Relaxed structures from a DFT study of Ir(CH2CHCH2)(CO)2 adsorbed on Ir(111)

They can include metastable forms and reference structures, such as a clean host or a free molecule. Learned potentials proposed many of the starting structures, and made any amorphous part.

A slab (C5H5Ir97O2), relaxed in rev-vdW-DF2 with the first 64 atoms held:
109
Lattice="10.9144 0 0 -5.4572 9.4522 0 0 0 30" pbc="T T F"
Ir 1.364 0.788 6
Ir 4.093 0.788 6
Ir 6.822 0.788 6
Ir 9.55 0.788 6
Ir 0 3.151 6
Ir 2.729 3.151 6
Ir 5.457 3.151 6
Ir 8.186 3.151 6
Ir -1.364 5.514 6
Ir 1.364 5.514 6
Ir 4.093 5.514 6
Ir 6.822 5.514 6
Ir -2.729 7.877 6
Ir 0 7.877 6
Ir 2.729 7.877 6
Ir 5.457 7.877 6
Ir 0 0 8.228
Ir 2.729 0 8.228
Ir 5.457 0 8.228
Ir 8.186 0 8.228
Ir -1.364 2.363 8.228
Ir 1.364 2.363 8.228
Ir 4.093 2.363 8.228
Ir 6.822 2.363 8.228
Ir -2.729 4.726 8.228
Ir 0 4.726 8.228
Ir 2.729 4.726 8.228
Ir 5.457 4.726 8.228
Ir -4.093 7.089 8.228
Ir -1.364 7.089 8.228
Ir 1.364 7.089 8.228
Ir 4.093 7.089 8.228
Ir 0 1.575 10.456
Ir 2.729 1.575 10.456
Ir 5.457 1.575 10.456
Ir 8.186 1.575 10.456
Ir -1.364 3.938 10.456
Ir 1.364 3.938 10.456
Ir 4.093 3.938 10.456
Ir 6.822 3.938 10.456
Ir -2.729 6.301 10.456
Ir 0 6.301 10.456
Ir 2.729 6.301 10.456
Ir 5.457 6.301 10.456
Ir -4.093 8.665 10.456
Ir -1.364 8.665 10.456
Ir 1.364 8.665 10.456
Ir 4.093 8.665 10.456
Ir 1.364 0.788 12.684
Ir 4.093 0.788 12.684
Ir 6.822 0.788 12.684
Ir 9.55 0.788 12.684
Ir 0 3.151 12.684
Ir 2.729 3.151 12.684
Ir 5.457 3.151 12.684
Ir 8.186 3.151 12.684
Ir -1.364 5.514 12.684
Ir 1.364 5.514 12.684
Ir 4.093 5.514 12.684
Ir 6.822 5.514 12.684
Ir -2.729 7.877 12.684
Ir 0 7.877 12.684
Ir 2.729 7.877 12.684
Ir 5.457 7.877 12.684
Ir 0.003 0.001 14.904
Ir 1.369 2.36 14.891
Ir 4.098 2.354 14.895
Ir 6.824 2.352 14.895
Ir 9.55 2.359 14.888
Ir -2.721 4.735 14.897
Ir 0.006 4.741 14.9
Ir 2.732 4.734 14.898
Ir 5.461 4.728 14.893
Ir -4.082 7.093 14.894
Ir -1.349 7.105 14.915
Ir 1.361 7.105 14.914
Ir 4.089 7.094 14.893
Ir -2.704 9.442 14.926
Ir 0.003 9.439 14.925
Ir 2.709 9.438 14.928
Ir 0.007 1.581 17.076
Ir 2.722 1.609 17.072
Ir 5.466 1.622 17.069
Ir 8.208 1.603 17.067
Ir -1.348 3.935 17.074
Ir 1.374 3.933 17.072
Ir 4.109 3.939 17.078
Ir 6.834 3.939 17.08
Ir 0.013 6.245 17.076
Ir -2.747 6.283 17.077
Ir 2.771 6.278 17.08
Ir 5.469 6.295 17.082
Ir -4.107 8.657 17.075
Ir 4.133 8.657 17.076
Ir -1.411 8.698 17.307
Ir 1.434 8.689 17.305
Ir 0.008 7.547 19.317
C -1.53 8.937 19.259
C 1.557 8.92 19.26
O 3.396 0.046 20.153
O 7.555 0.023 20.153
H 1.259 5.398 20.237
H -1.267 5.419 20.258
C -1.199 6.402 20.738
C 1.216 6.381 20.72
H 2.172 6.796 21.044
H -2.142 6.835 21.075
C 0.017 6.793 21.363
H 0.03 7.576 22.126

A slab (C5H5Ir97O2), relaxed in rev-vdW-DF2 with the first 64 atoms held:
109
Lattice="10.9144 0 0 -5.4572 9.4522 0 0 0 30" pbc="T T F"
Ir 1.364 0.788 6
Ir 4.093 0.788 6
Ir 6.822 0.788 6
Ir 9.55 0.788 6
Ir 0 3.151 6
Ir 2.729 3.151 6
Ir 5.457 3.151 6
Ir 8.186 3.151 6
Ir -1.364 5.514 6
Ir 1.364 5.514 6
Ir 4.093 5.514 6
Ir 6.822 5.514 6
Ir -2.729 7.877 6
Ir 0 7.877 6
Ir 2.729 7.877 6
Ir 5.457 7.877 6
Ir 0 0 8.228
Ir 2.729 0 8.228
Ir 5.457 0 8.228
Ir 8.186 0 8.228
Ir -1.364 2.363 8.228
Ir 1.364 2.363 8.228
Ir 4.093 2.363 8.228
Ir 6.822 2.363 8.228
Ir -2.729 4.726 8.228
Ir 0 4.726 8.228
Ir 2.729 4.726 8.228
Ir 5.457 4.726 8.228
Ir -4.093 7.089 8.228
Ir -1.364 7.089 8.228
Ir 1.364 7.089 8.228
Ir 4.093 7.089 8.228
Ir 0 1.575 10.456
Ir 2.729 1.575 10.456
Ir 5.457 1.575 10.456
Ir 8.186 1.575 10.456
Ir -1.364 3.938 10.456
Ir 1.364 3.938 10.456
Ir 4.093 3.938 10.456
Ir 6.822 3.938 10.456
Ir -2.729 6.301 10.456
Ir 0 6.301 10.456
Ir 2.729 6.301 10.456
Ir 5.457 6.301 10.456
Ir -4.093 8.665 10.456
Ir -1.364 8.665 10.456
Ir 1.364 8.665 10.456
Ir 4.093 8.665 10.456
Ir 1.364 0.788 12.684
Ir 4.093 0.788 12.684
Ir 6.822 0.788 12.684
Ir 9.55 0.788 12.684
Ir 0 3.151 12.684
Ir 2.729 3.151 12.684
Ir 5.457 3.151 12.684
Ir 8.186 3.151 12.684
Ir -1.364 5.514 12.684
Ir 1.364 5.514 12.684
Ir 4.093 5.514 12.684
Ir 6.822 5.514 12.684
Ir -2.729 7.877 12.684
Ir 0 7.877 12.684
Ir 2.729 7.877 12.684
Ir 5.457 7.877 12.684
Ir 0.018 0.013 14.91
Ir 2.738 0.02 14.917
Ir 5.458 0.002 14.892
Ir -1.341 2.362 14.909
Ir 1.373 2.367 14.909
Ir 4.071 2.351 14.926
Ir 6.82 2.362 14.895
Ir -2.713 4.721 14.894
Ir 0.022 4.715 14.914
Ir 2.716 4.703 14.928
Ir 5.453 4.718 14.896
Ir -4.085 7.1 14.893
Ir -1.36 7.09 14.902
Ir 1.372 7.078 14.893
Ir 4.096 7.083 14.893
Ir 2.735 9.45 14.891
Ir -0.029 1.55 17.07
Ir 5.512 1.568 17.077
Ir 8.192 1.566 17.073
Ir -1.389 3.948 17.076
Ir 6.838 3.939 17.077
Ir 4.152 3.956 17.074
Ir -2.72 6.296 17.078
Ir 0.006 6.322 17.071
Ir 2.757 6.327 17.071
Ir 5.477 6.295 17.079
Ir -4.085 8.624 17.074
Ir -1.329 8.636 17.074
Ir 1.386 8.662 17.079
Ir 4.104 8.653 17.076
Ir 2.804 1.543 17.316
Ir 1.382 3.993 17.322
C 3.05 1.493 19.229
C 1.463 4.224 19.235
Ir 1.013 2.134 19.332
H 9.625 0.796 20.023
O 3.741 1.345 20.175
O 1.679 4.893 20.184
H -1.338 3.258 20.463
H -4.632 8.982 20.451
C -0.477 1.266 20.587
C 0.743 0.562 20.8
C -0.482 2.673 20.806
H 1.41 0.837 21.623
H 0.089 3.111 21.631

A slab (C5H5Ir97O2), relaxed in rev-vdW-DF2 with the first 64 atoms held:
109
Lattice="10.9144 0 0 -5.4572 9.4522 0 0 0 30" pbc="T T F"
Ir 1.364 0.788 6
Ir 4.093 0.788 6
Ir 6.822 0.788 6
Ir 9.55 0.788 6
Ir 0 3.151 6
Ir 2.729 3.151 6
Ir 5.457 3.151 6
Ir 8.186 3.151 6
Ir -1.364 5.514 6
Ir 1.364 5.514 6
Ir 4.093 5.514 6
Ir 6.822 5.514 6
Ir -2.729 7.877 6
Ir 0 7.877 6
Ir 2.729 7.877 6
Ir 5.457 7.877 6
Ir 0 0 8.228
Ir 2.729 0 8.228
Ir 5.457 0 8.228
Ir 8.186 0 8.228
Ir -1.364 2.363 8.228
Ir 1.364 2.363 8.228
Ir 4.093 2.363 8.228
Ir 6.822 2.363 8.228
Ir -2.729 4.726 8.228
Ir 0 4.726 8.228
Ir 2.729 4.726 8.228
Ir 5.457 4.726 8.228
Ir -4.093 7.089 8.228
Ir -1.364 7.089 8.228
Ir 1.364 7.089 8.228
Ir 4.093 7.089 8.228
Ir 0 1.575 10.456
Ir 2.729 1.575 10.456
Ir 5.457 1.575 10.456
Ir 8.186 1.575 10.456
Ir -1.364 3.938 10.456
Ir 1.364 3.938 10.456
Ir 4.093 3.938 10.456
Ir 6.822 3.938 10.456
Ir -2.729 6.301 10.456
Ir 0 6.301 10.456
Ir 2.729 6.301 10.456
Ir 5.457 6.301 10.456
Ir -4.093 8.665 10.456
Ir -1.364 8.665 10.456
Ir 1.364 8.665 10.456
Ir 4.093 8.665 10.456
Ir 1.364 0.788 12.684
Ir 4.093 0.788 12.684
Ir 6.822 0.788 12.684
Ir 9.55 0.788 12.684
Ir 0 3.151 12.684
Ir 2.729 3.151 12.684
Ir 5.457 3.151 12.684
Ir 8.186 3.151 12.684
Ir -1.364 5.514 12.684
Ir 1.364 5.514 12.684
Ir 4.093 5.514 12.684
Ir 6.822 5.514 12.684
Ir -2.729 7.877 12.684
Ir 0 7.877 12.684
Ir 2.729 7.877 12.684
Ir 5.457 7.877 12.684
Ir 0 0.021 14.904
Ir 2.729 0.011 14.895
Ir 5.467 0.006 14.884
Ir 8.192 0.013 14.901
Ir -1.364 2.376 14.94
Ir 1.356 2.373 14.91
Ir 4.095 2.369 14.893
Ir 6.845 2.363 14.924
Ir -2.719 4.725 14.888
Ir -0.003 4.705 14.936
Ir 2.713 4.709 14.924
Ir 5.479 4.711 14.939
Ir -4.091 7.092 14.884
Ir -1.356 7.081 14.888
Ir 1.369 7.078 14.892
Ir 4.093 7.087 14.888
Ir -2.722 6.357 17.049
Ir 0.022 1.53 17.091
Ir 2.771 1.554 17.078
Ir 5.447 1.56 17.07
Ir 4.116 3.932 17.079
Ir 6.818 3.965 17.129
Ir 0 6.338 17.074
Ir 2.747 6.327 17.066
Ir 5.457 6.319 17.075
Ir 1.362 8.648 17.066
Ir 4.117 8.646 17.066
Ir -4.085 8.661 17.069
Ir -1.347 8.666 17.072
Ir 8.179 1.514 17.172
Ir -1.404 3.978 17.234
Ir 1.418 3.968 17.294
H 7.216 3.979 18.953
C 8.421 4.009 19.071
C 8.125 1.539 19.305
Ir -0.086 2.81 19.282
C 1.465 4.2 19.254
H 7.05 1.568 19.572
H -2.361 4.962 19.602
H 8.548 0.612 19.718
C 8.799 2.781 19.839
O 1.935 4.796 20.159
C 0.539 1.657 20.599
H 8.721 2.88 20.937
O 0.94 0.872 21.351

A slab (C5H5Ir97O2), relaxed in rev-vdW-DF2 with the first 64 atoms held:
109
Lattice="10.9144 0 0 -5.4572 9.4522 0 0 0 30" pbc="T T F"
Ir 1.364 0.788 6
Ir 4.093 0.788 6
Ir 6.822 0.788 6
Ir 9.55 0.788 6
Ir 0 3.151 6
Ir 2.729 3.151 6
Ir 5.457 3.151 6
Ir 8.186 3.151 6
Ir -1.364 5.514 6
Ir 1.364 5.514 6
Ir 4.093 5.514 6
Ir 6.822 5.514 6
Ir -2.729 7.877 6
Ir 0 7.877 6
Ir 2.729 7.877 6
Ir 5.457 7.877 6
Ir 0 0 8.228
Ir 2.729 0 8.228
Ir 5.457 0 8.228
Ir 8.186 0 8.228
Ir -1.364 2.363 8.228
Ir 1.364 2.363 8.228
Ir 4.093 2.363 8.228
Ir 6.822 2.363 8.228
Ir -2.729 4.726 8.228
Ir 0 4.726 8.228
Ir 2.729 4.726 8.228
Ir 5.457 4.726 8.228
Ir -4.093 7.089 8.228
Ir -1.364 7.089 8.228
Ir 1.364 7.089 8.228
Ir 4.093 7.089 8.228
Ir 0 1.575 10.456
Ir 2.729 1.575 10.456
Ir 5.457 1.575 10.456
Ir 8.186 1.575 10.456
Ir -1.364 3.938 10.456
Ir 1.364 3.938 10.456
Ir 4.093 3.938 10.456
Ir 6.822 3.938 10.456
Ir -2.729 6.301 10.456
Ir 0 6.301 10.456
Ir 2.729 6.301 10.456
Ir 5.457 6.301 10.456
Ir -4.093 8.665 10.456
Ir -1.364 8.665 10.456
Ir 1.364 8.665 10.456
Ir 4.093 8.665 10.456
Ir 1.364 0.788 12.684
Ir 4.093 0.788 12.684
Ir 6.822 0.788 12.684
Ir 9.55 0.788 12.684
Ir 0 3.151 12.684
Ir 2.729 3.151 12.684
Ir 5.457 3.151 12.684
Ir 8.186 3.151 12.684
Ir -1.364 5.514 12.684
Ir 1.364 5.514 12.684
Ir 4.093 5.514 12.684
Ir 6.822 5.514 12.684
Ir -2.729 7.877 12.684
Ir 0 7.877 12.684
Ir 2.729 7.877 12.684
Ir 5.457 7.877 12.684
Ir 5.45 0.01 14.883
Ir 8.188 0.006 14.91
Ir 6.827 2.35 14.916
Ir 1.364 2.37 14.905
Ir 4.101 2.36 14.91
Ir 9.541 2.355 14.914
Ir -2.714 4.712 14.899
Ir 0.002 4.739 14.925
Ir 2.724 4.735 14.914
Ir 5.463 4.714 14.895
Ir -4.081 7.084 14.901
Ir -1.339 7.076 14.919
Ir 1.36 7.09 14.89
Ir 4.086 7.083 14.907
Ir -2.719 9.449 14.897
Ir 5.45 9.448 14.895
Ir 1.347 8.673 17.027
Ir 0.016 1.558 17.08
Ir 2.731 1.561 17.077
Ir -1.371 3.918 17.086
Ir 1.379 3.898 17.081
Ir 4.108 3.923 17.078
Ir 6.835 3.952 17.072
Ir -2.725 6.285 17.082
Ir 2.79 6.258 17.104
Ir 5.486 6.286 17.075
Ir 4.129 8.646 17.076
Ir -4.083 8.657 17.081
Ir -1.387 8.671 17.061
Ir 8.195 1.525 17.234
Ir 5.477 1.56 17.179
Ir 0.006 6.275 17.343
C 6.056 1.437 19.241
Ir 1.816 7.392 19.221
C 7.517 1.118 19.283
C -0.057 6.464 19.308
H 5.42 0.659 19.69
H 8.123 1.953 19.689
H 5.819 2.427 19.655
C 2.461 9.287 19.976
H 3.546 9.246 20.151
O -0.747 6.289 20.252
C 2.608 6.473 20.648
H 1.951 9.24 20.961
O 3.176 5.881 21.464

A slab (C5H5Ir97O2), relaxed in rev-vdW-DF2 with the first 64 atoms held:
109
Lattice="10.9144 0 0 -5.4572 9.4522 0 0 0 30" pbc="T T F"
Ir 1.364 0.788 6
Ir 4.093 0.788 6
Ir 6.822 0.788 6
Ir 9.55 0.788 6
Ir 0 3.151 6
Ir 2.729 3.151 6
Ir 5.457 3.151 6
Ir 8.186 3.151 6
Ir -1.364 5.514 6
Ir 1.364 5.514 6
Ir 4.093 5.514 6
Ir 6.822 5.514 6
Ir -2.729 7.877 6
Ir 0 7.877 6
Ir 2.729 7.877 6
Ir 5.457 7.877 6
Ir 0 0 8.228
Ir 2.729 0 8.228
Ir 5.457 0 8.228
Ir 8.186 0 8.228
Ir -1.364 2.363 8.228
Ir 1.364 2.363 8.228
Ir 4.093 2.363 8.228
Ir 6.822 2.363 8.228
Ir -2.729 4.726 8.228
Ir 0 4.726 8.228
Ir 2.729 4.726 8.228
Ir 5.457 4.726 8.228
Ir -4.093 7.089 8.228
Ir -1.364 7.089 8.228
Ir 1.364 7.089 8.228
Ir 4.093 7.089 8.228
Ir 0 1.575 10.456
Ir 2.729 1.575 10.456
Ir 5.457 1.575 10.456
Ir 8.186 1.575 10.456
Ir -1.364 3.938 10.456
Ir 1.364 3.938 10.456
Ir 4.093 3.938 10.456
Ir 6.822 3.938 10.456
Ir -2.729 6.301 10.456
Ir 0 6.301 10.456
Ir 2.729 6.301 10.456
Ir 5.457 6.301 10.456
Ir -4.093 8.665 10.456
Ir -1.364 8.665 10.456
Ir 1.364 8.665 10.456
Ir 4.093 8.665 10.456
Ir 1.364 0.788 12.684
Ir 4.093 0.788 12.684
Ir 6.822 0.788 12.684
Ir 9.55 0.788 12.684
Ir 0 3.151 12.684
Ir 2.729 3.151 12.684
Ir 5.457 3.151 12.684
Ir 8.186 3.151 12.684
Ir -1.364 5.514 12.684
Ir 1.364 5.514 12.684
Ir 4.093 5.514 12.684
Ir 6.822 5.514 12.684
Ir -2.729 7.877 12.684
Ir 0 7.877 12.684
Ir 2.729 7.877 12.684
Ir 5.457 7.877 12.684
Ir -1.362 2.363 14.895
Ir 1.368 2.36 14.889
Ir 4.098 2.351 14.893
Ir 6.829 2.357 14.89
Ir -2.724 4.743 14.903
Ir 0.001 4.743 14.898
Ir 2.728 4.736 14.891
Ir 5.467 4.731 14.886
Ir -4.073 7.098 14.914
Ir -1.363 7.096 14.947
Ir 1.352 7.106 14.914
Ir 4.095 7.096 14.895
Ir -5.448 9.449 14.905
Ir -2.722 9.44 14.912
Ir -0.008 9.437 14.928
Ir 2.714 9.441 14.928
Ir 0.01 1.586 17.071
Ir 2.726 1.62 17.06
Ir 5.469 1.617 17.07
Ir 8.21 1.606 17.068
Ir -1.343 3.935 17.072
Ir 1.373 3.935 17.068
Ir 4.108 3.935 17.074
Ir 6.829 3.928 17.066
Ir 0.035 6.245 17.101
Ir 2.765 6.277 17.071
Ir 5.434 6.288 17.061
Ir 4.137 8.662 17.072
Ir -2.761 6.27 17.182
Ir -4.08 8.664 17.18
Ir -1.363 8.714 17.23
Ir 1.446 8.696 17.246
C -3.26 6.736 19.211
C -3.39 8.224 19.192
C -2.067 8.925 19.226
Ir -0.056 7.578 19.29
C 1.536 8.809 19.252
H 3.353 0.537 19.509
H 6.735 6.223 19.526
H -2.407 6.365 19.814
H -4.174 8.654 19.838
O 2.171 9.309 20.116
H -1.449 8.471 20.158
C 0.624 6.429 20.581
O 1.061 5.676 21.345
